Relaxed structures from a DFT study of Y on W's site at the 1/2⟨111⟩ edge dislocation in W (Im-3m)

They can include metastable forms and reference structures, such as a clean host or a free molecule. Learned potentials proposed many of the starting structures, and made any amorphous part.

The defect in the dipole's cell (W608Y), relaxed in PBEsol with the first 432 atoms held:
609
Lattice="39.8148 0 0 0.4843 31.2347 -2.5757 0 0 7.7272" pbc="T T T"
W 19.298 15.622 -1.289
W 0.711 15.689 -1.291
W 3.355 15.82 -1.294
W 16.659 15.759 -1.286
W 6.01 15.929 -1.294
W 14.012 15.882 -1.284
W 8.679 15.984 -1.291
W 11.351 15.967 -1.287
W 0.592 20.234 -1.29
W 3.272 20.339 -1.292
W 16.762 20.297 -1.286
W 5.967 20.417 -1.292
W 11.377 20.444 -1.288
W 14.076 20.389 -1.286
W 8.672 20.455 -1.29
W 0.388 24.712 -1.285
W 3.152 24.807 -1.289
W 16.925 24.777 -1.291
W 5.909 24.88 -1.291
W 8.663 24.918 -1.29
W 11.415 24.911 -1.289
W 14.168 24.861 -1.289
W 40.011 29.091 -1.287
W 3.028 29.21 -1.289
W 17.08 29.177 -1.29
W 5.849 29.31 -1.29
W 14.257 29.289 -1.29
W 8.653 29.368 -1.291
W 11.45 29.361 -1.29
W 5.374 9.097 -0.057
W 7.901 9.272 -0.063
W 0.574 0.068 -0.001
W 17.627 0.074 -0.002
W 3.426 0.197 -0.001
W 14.772 0.211 -0.003
W 6.273 0.311 -0.003
W 11.928 0.324 0
W 9.102 0.365 -0.002
W 26.237 4.12 -0.001
W 29.012 4.095 0
W 31.789 4.123 0.001
W 23.455 4.192 0
W 34.573 4.195 0
W 20.657 4.295 0.002
W 37.372 4.295 -0.003
W 0.37 4.408 -0.006
W 17.84 4.415 0.005
W 3.21 4.536 -0.01
W 14.991 4.553 0.006
W 6.105 4.687 -0.01
W 12.079 4.715 -0.001
W 9.093 4.819 0
W 23.569 8.638 -0.002
W 26.292 8.576 -0.002
W 29.019 8.553 -0.001
W 31.748 8.574 0.001
W 34.474 8.634 0.002
W 20.855 8.729 0.001
W 37.193 8.722 -0.002
W 18.154 8.838 0.008
W 39.901 8.827 -0.008
W 2.76 8.949 -0.023
W 15.489 8.968 0.026
W 10.375 9.293 0.041
W 29.024 13.022 -0.001
W 31.713 13.048 0.002
W 23.664 13.137 -0.005
W 26.338 13.055 -0.004
W 34.39 13.124 0.003
W 37.052 13.234 0.002
W 21.007 13.252 -0.003
W 18.364 13.384 -0.001
W 39.701 13.363 0
W 2.523 13.502 -0.004
W 15.731 13.528 0.002
W 5.157 13.643 -0.005
W 7.801 13.742 -0.004
W 13.098 13.666 0.002
W 10.452 13.753 0
W 18.472 17.949 0.001
W 39.592 17.923 -0.003
W 2.43 18.047 -0.005
W 5.097 18.148 -0.005
W 15.82 18.071 0.002
W 7.779 18.21 -0.003
W 10.468 18.217 0
W 13.151 18.166 0.002
W 39.41 22.452 0.003
W 2.308 22.552 -0.002
W 5.031 22.632 -0.004
W 15.933 22.578 -0.001
W 7.758 22.681 -0.003
W 10.486 22.687 -0.001
W 13.212 22.651 0
W 39.164 26.873 0.003
W 2.158 26.983 0
W 16.072 27.02 -0.002
W 4.952 27.076 -0.002
W 7.733 27.134 -0.003
W 10.508 27.145 -0.002
W 13.285 27.104 -0.001
W 38.972 31.217 -0.001
W 12.895 9.13 0.063
W 7.845 6.914 1.249
W 36.509 2.071 1.286
W 19.623 2.152 1.289
W 39.346 2.193 1.285
W 2.385 2.325 1.284
W 16.77 2.29 1.288
W 13.895 2.44 1.286
W 5.261 2.468 1.286
W 8.141 2.579 1.282
W 11.014 2.568 1.288
W 28.098 6.325 1.287
W 30.85 6.332 1.288
W 22.591 6.436 1.289
W 25.346 6.362 1.287
W 33.605 6.383 1.288
W 19.829 6.534 1.292
W 36.365 6.465 1.286
W 17.058 6.646 1.3
W 39.13 6.564 1.281
W 2.091 6.674 1.271
W 4.908 6.789 1.259
W 14.248 6.765 1.31
W 11.331 6.902 1.325
W 25.418 10.831 1.284
W 28.12 10.79 1.286
W 30.826 10.796 1.288
W 33.528 10.847 1.29
W 22.728 10.913 1.284
W 36.219 10.936 1.29
W 20.054 11.022 1.287
W 38.894 11.047 1.287
W 17.401 11.149 1.293
W 1.731 11.175 1.279
W 4.355 11.326 1.27
W 14.775 11.3 1.302
W 6.958 11.479 1.267
W 9.565 11.543 1.288
W 12.173 11.461 1.306
W 36.124 15.464 1.291
W 20.178 15.576 1.285
W 38.766 15.598 1.287
W 1.592 15.734 1.284
W 17.539 15.714 1.289
W 14.896 15.844 1.292
W 4.239 15.86 1.281
W 12.24 15.945 1.29
W 6.899 15.955 1.283
W 9.57 15.986 1.287
W 1.483 20.271 1.284
W 17.653 20.261 1.288
W 4.169 20.369 1.283
W 6.868 20.435 1.285
W 12.278 20.431 1.289
W 14.973 20.361 1.29
W 9.574 20.457 1.287
W 1.309 24.746 1.289
W 4.072 24.835 1.286
W 15.086 24.836 1.286
W 6.828 24.898 1.285
W 9.58 24.921 1.286
W 12.332 24.899 1.287
W 1.141 29.131 1.288
W 18.025 29.135 1.285
W 3.97 29.246 1.286
W 6.786 29.336 1.285
W 12.383 29.343 1.285
W 15.196 29.255 1.286
W 9.586 29.374 1.285
W 3.644 8.994 2.544
W 6.228 9.16 2.504
W 8.746 9.3 2.54
W 18.579 0.028 2.575
W 1.525 0.112 2.575
W 4.377 0.238 2.574
W 15.724 0.166 2.573
W 7.218 0.338 2.571
W 12.874 0.291 2.574
W 10.042 0.362 2.574
W 27.163 4.106 2.575
W 29.937 4.099 2.576
W 32.716 4.143 2.576
W 24.384 4.164 2.575
W 35.505 4.226 2.575
W 21.591 4.258 2.577
W 38.308 4.331 2.572
W 1.313 4.449 2.568
W 18.781 4.373 2.579
W 15.946 4.505 2.583
W 4.167 4.583 2.566
W 7.089 4.737 2.574
W 13.058 4.661 2.581
W 10.076 4.81 2.566
W 24.476 8.614 2.573
W 27.2 8.563 2.574
W 29.928 8.555 2.576
W 32.656 8.59 2.577
W 21.758 8.696 2.575
W 35.381 8.661 2.577
W 19.052 8.8 2.581
W 38.098 8.755 2.572
W 0.982 8.865 2.564
W 16.375 8.921 2.593
W 13.754 9.07 2.625
W 11.222 9.255 2.642
W 27.232 13.038 2.573
W 29.921 13.024 2.576
W 24.554 13.105 2.571
W 32.607 13.068 2.578
W 21.891 13.211 2.572
W 35.28 13.158 2.579
W 19.244 13.339 2.574
W 37.936 13.276 2.577
W 0.766 13.408 2.574
W 16.608 13.479 2.577
W 3.401 13.55 2.571
W 13.976 13.623 2.578
W 6.037 13.683 2.571
W 11.336 13.732 2.577
W 8.685 13.758 2.573
W 37.831 17.834 2.575
W 19.353 17.905 2.576
W 0.66 17.966 2.572
W 16.705 18.033 2.577
W 3.317 18.084 2.57
W 14.043 18.138 2.578
W 5.99 18.174 2.571
W 8.675 18.219 2.573
W 11.364 18.205 2.576
W 0.498 22.487 2.577
W 16.838 22.548 2.574
W 3.215 22.581 2.572
W 14.12 22.63 2.576
W 5.939 22.653 2.572
W 8.667 22.688 2.573
W 11.395 22.68 2.575
W 40.102 26.911 2.577
W 3.09 27.016 2.574
W 17.005 26.986 2.572
W 5.88 27.1 2.573
W 8.658 27.144 2.573
W 11.433 27.137 2.574
W 14.212 27.08 2.574
W 37.07 31.13 2.574
W 20.015 31.216 2.575
W 3.022 6.712 3.841
W 5.87 6.835 3.829
W 5.223 11.382 3.842
W 7.826 11.514 3.846
W 34.625 1.996 3.863
W 20.57 2.109 3.864
W 37.454 2.111 3.861
W 0.48 2.236 3.86
W 17.724 2.243 3.864
W 3.342 2.372 3.86
W 14.856 2.39 3.862
W 6.223 2.512 3.862
W 11.973 2.532 3.86
W 9.099 2.584 3.859
W 26.263 6.345 3.862
W 29.015 6.322 3.863
W 31.768 6.345 3.864
W 23.51 6.408 3.863
W 34.524 6.407 3.863
W 20.75 6.499 3.866
W 37.286 6.497 3.86
W 0.238 6.599 3.854
W 17.984 6.607 3.872
W 15.193 6.724 3.884
W 8.96 6.919 3.85
W 12.319 6.864 3.899
W 26.318 10.813 3.861
W 29.022 10.786 3.862
W 31.728 10.808 3.864
W 23.624 10.882 3.859
W 34.427 10.874 3.866
W 20.943 10.983 3.861
W 37.113 10.971 3.865
W 18.283 11.105 3.866
W 39.78 11.088 3.86
W 2.609 11.222 3.852
W 15.648 11.246 3.874
W 13.041 11.413 3.883
W 10.437 11.53 3.874
W 21.058 15.53 3.86
W 37.005 15.508 3.865
W 39.646 15.643 3.862
W 18.419 15.668 3.863
W 2.473 15.778 3.858
W 15.778 15.802 3.867
W 5.124 15.897 3.857
W 13.127 15.916 3.867
W 7.788 15.974 3.86
W 10.46 15.981 3.864
W 39.518 20.195 3.863
W 2.377 20.306 3.859
W 15.868 20.331 3.865
W 5.068 20.395 3.859
W 7.77 20.447 3.861
W 13.178 20.412 3.865
W 10.476 20.453 3.863
W 2.231 24.778 3.863
W 16.005 24.808 3.861
W 4.99 24.859 3.861
W 7.746 24.911 3.861
W 10.498 24.919 3.862
W 13.25 24.882 3.862
W 39.063 29.049 3.864
W 2.086 29.171 3.863
W 16.137 29.217 3.861
W 4.91 29.28 3.861
W 13.319 29.319 3.861
W 7.72 29.356 3.861
W 10.518 29.371 3.861
W 16.676 0.12 5.149
W 5.325 0.277 5.149
W 13.822 0.253 5.149
W 8.161 0.356 5.148
W 36.438 4.259 5.149
W 39.246 4.369 5.146
W 2.259 4.491 5.142
W 5.133 4.634 5.141
W 11.078 4.768 5.137
W 25.384 8.593 5.149
W 39.001 8.79 5.146
W 1.873 8.905 5.135
W 4.513 9.043 5.108
W 7.064 9.223 5.073
W 28.128 13.027 5.149
W 25.445 13.078 5.147
W 22.777 13.173 5.147
W 20.125 13.295 5.148
W 1.645 13.455 5.149
W 4.278 13.598 5.146
W 6.918 13.717 5.147
W 38.711 17.879 5.149
W 1.544 18.008 5.147
W 4.206 18.118 5.146
W 6.884 18.195 5.147
W 17.742 22.515 5.148
W 4.122 22.608 5.147
W 6.848 22.669 5.148
W 17.939 26.949 5.147
W 6.806 27.119 5.148
W 9.583 27.148 5.149
W 15.141 27.052 5.149
W 39.438 0.025 5.15
W 2.475 0.155 5.151
W 10.984 0.347 5.151
W 25.311 4.14 5.151
W 28.088 4.098 5.151
W 30.863 4.108 5.152
W 22.524 4.224 5.152
W 33.644 4.167 5.151
W 19.72 4.334 5.154
W 16.896 4.459 5.158
W 14.028 4.606 5.156
W 8.095 4.783 5.159
W 28.11 8.556 5.15
W 30.838 8.562 5.152
W 33.565 8.611 5.153
W 22.663 8.666 5.15
W 36.287 8.69 5.151
W 19.952 8.763 5.154
W 17.263 8.878 5.163
W 14.616 9.017 5.187
W 12.057 9.2 5.225
W 9.556 9.3 5.156
W 30.817 13.033 5.152
W 33.499 13.094 5.154
W 36.167 13.195 5.154
W 38.819 13.319 5.152
W 17.486 13.431 5.151
W 14.854 13.577 5.154
W 12.218 13.703 5.154
W 9.568 13.762 5.15
W 17.589 17.992 5.153
W 14.932 18.106 5.154
W 9.572 18.221 5.15
W 12.259 18.189 5.153
W 1.403 22.52 5.151
W 15.027 22.606 5.151
W 9.577 22.69 5.15
W 12.304 22.668 5.151
W 1.223 26.947 5.152
W 4.022 27.047 5.15
W 12.358 27.123 5.15
W 38.021 31.173 5.15
W 35.567 2.032 6.438
W 21.515 2.067 6.44
W 18.675 2.197 6.44
W 38.399 2.151 6.436
W 1.431 2.28 6.436
W 15.814 2.339 6.439
W 4.301 2.42 6.437
W 12.933 2.49 6.436
W 7.182 2.55 6.436
W 10.057 2.582 6.439
W 27.181 6.332 6.438
W 29.933 6.325 6.439
W 24.428 6.383 6.439
W 32.686 6.362 6.44
W 35.444 6.435 6.438
W 21.671 6.467 6.441
W 38.208 6.53 6.435
W 1.163 6.636 6.426
W 18.907 6.569 6.446
W 3.961 6.749 6.413
W 6.849 6.882 6.393
W 27.219 10.799 6.437
W 29.924 10.788 6.439
W 32.629 10.825 6.441
W 21.835 10.947 6.436
W 24.52 10.855 6.435
W 35.324 10.903 6.442
W 38.005 11.008 6.439
W 0.849 11.131 6.433
W 19.167 11.063 6.44
W 16.523 11.196 6.447
W 3.483 11.273 6.424
W 6.089 11.435 6.417
W 8.694 11.537 6.429
W 35.241 15.422 6.443
W 21.938 15.485 6.435
W 37.886 15.553 6.44
W 16.128 6.685 6.456
W 13.293 6.811 6.466
W 10.273 6.922 6.451
W 13.906 11.357 6.457
W 11.304 11.501 6.455
W 27.267 19.695 -1.303
W 29.902 19.676 -1.276
W 32.498 19.82 -1.266
W 24.673 19.872 -1.31
W 22.063 20.043 -1.298
W 35.108 19.976 -1.276
W 37.745 20.111 -1.285
W 19.425 20.18 -1.29
Y 28.541 24.26 -1.286
W 25.257 24.421 -1.325
W 34.662 24.497 -1.263
W 22.461 24.558 -1.307
W 37.443 24.604 -1.278
W 19.683 24.675 -1.296
W 28.552 28.665 -1.287
W 31.447 28.718 -1.275
W 25.655 28.756 -1.298
W 34.319 28.842 -1.282
W 22.779 28.906 -1.293
W 19.919 29.048 -1.291
W 37.175 28.968 -1.284
W 31.855 24.379 -1.241
W 26.505 22.015 -0.061
W 26.371 17.521 -0.002
W 29.027 17.463 0
W 31.682 17.523 0.003
W 34.317 17.649 0.004
W 23.734 17.658 -0.005
W 21.106 17.809 -0.002
W 36.95 17.789 0
W 28.992 21.816 0.049
W 23.957 22.217 -0.034
W 34.066 22.206 0.034
W 36.72 22.336 0.012
W 21.323 22.364 -0.014
W 18.64 22.48 -0.004
W 27.488 26.539 0.049
W 30.586 26.484 0.019
W 24.554 26.638 -0.013
W 33.514 26.639 0.019
W 21.695 26.786 -0.01
W 36.355 26.758 0.01
W 18.874 26.912 -0.005
W 27.614 30.892 -0.002
W 30.44 30.891 0.003
W 24.776 30.988 0.001
W 33.282 30.98 0
W 21.919 31.125 0
W 36.128 31.094 -0.001
W 31.487 22.055 0.061
W 25.277 1.924 1.287
W 28.078 1.872 1.288
W 30.876 1.892 1.289
W 22.46 2.026 1.287
W 33.686 1.967 1.289
W 25.466 15.319 1.282
W 28.135 15.252 1.285
W 30.81 15.266 1.291
W 33.474 15.347 1.293
W 22.815 15.437 1.282
W 28.147 19.675 1.285
W 30.771 19.715 1.309
W 25.539 19.811 1.267
W 33.364 19.876 1.305
W 22.936 19.99 1.275
W 35.985 20.022 1.297
W 20.307 20.137 1.283
W 38.629 20.154 1.289
W 26.231 24.377 1.256
W 32.79 24.425 1.323
W 23.386 24.517 1.271
W 35.596 24.531 1.306
W 20.605 24.637 1.276
W 38.363 24.641 1.296
W 17.843 24.745 1.284
W 26.626 28.699 1.284
W 29.521 28.659 1.3
W 32.401 28.756 1.295
W 23.735 28.856 1.282
W 35.276 28.886 1.293
W 20.869 29.003 1.284
W 38.122 29.009 1.291
W 29.886 24.279 1.416
W 27.347 21.956 2.503
W 24.821 22.16 2.532
W 27.254 17.489 2.575
W 29.913 17.471 2.575
W 24.609 17.605 2.57
W 32.562 17.56 2.58
W 35.194 17.697 2.578
W 21.983 17.761 2.573
W 29.828 21.922 2.642
W 32.347 22.104 2.627
W 22.208 22.319 2.559
W 34.949 22.253 2.598
W 19.538 22.443 2.569
W 37.614 22.374 2.585
W 28.549 26.4 2.576
W 31.585 26.544 2.586
W 25.516 26.586 2.569
W 22.641 26.742 2.565
W 34.464 26.678 2.59
W 37.295 26.796 2.584
W 19.811 26.871 2.569
W 28.556 30.875 2.576
W 31.388 30.922 2.576
W 25.721 30.956 2.576
W 34.229 31.015 2.576
W 22.871 31.078 2.576
W 27.209 24.301 3.746
W 26.398 19.748 3.84
W 23.807 19.935 3.847
W 24.325 24.475 3.837
W 26.213 1.9 3.864
W 29.008 1.871 3.864
W 31.81 1.911 3.865
W 23.399 1.99 3.863
W 29.027 15.247 3.864
W 26.354 15.29 3.859
W 31.701 15.286 3.868
W 23.697 15.394 3.857
W 34.359 15.384 3.868
W 29.022 19.669 3.865
W 31.632 19.766 3.885
W 34.235 19.926 3.878
W 21.185 20.091 3.856
W 36.863 20.068 3.869
W 18.539 20.221 3.863
W 30.871 24.346 3.906
W 33.733 24.46 3.887
W 21.529 24.597 3.851
W 36.521 24.568 3.879
W 18.764 24.711 3.857
W 39.285 24.676 3.868
W 27.583 28.673 3.854
W 30.477 28.672 3.87
W 24.7 28.804 3.858
W 33.363 28.799 3.871
W 36.225 28.926 3.869
W 21.82 28.957 3.859
W 18.971 29.092 3.861
W 28.14 17.469 5.15
W 25.488 17.559 5.146
W 22.857 17.709 5.147
W 28.184 21.824 5.091
W 25.686 22.107 5.096
W 23.095 22.268 5.123
W 20.433 22.405 5.143
W 26.512 26.514 5.138
W 29.607 26.523 5.105
W 23.591 26.697 5.137
W 20.751 26.829 5.144
W 26.67 30.915 5.149
W 30.797 17.494 5.152
W 33.44 17.604 5.156
W 36.072 17.743 5.153
W 20.228 17.857 5.151
W 30.667 21.98 5.215
W 33.208 22.157 5.192
W 35.832 22.296 5.169
W 38.511 22.412 5.157
W 32.548 26.587 5.17
W 35.411 26.717 5.165
W 38.233 26.835 5.157
W 29.498 30.88 5.155
W 32.33 30.943 5.151
W 23.822 31.033 5.152
W 35.178 31.055 5.151
W 20.967 31.17 5.151
W 27.147 1.882 6.44
W 29.942 1.879 6.44
W 32.749 1.939 6.441
W 24.34 1.953 6.438
W 27.244 15.267 6.436
W 29.92 15.253 6.441
W 32.588 15.314 6.444
W 24.581 15.355 6.433
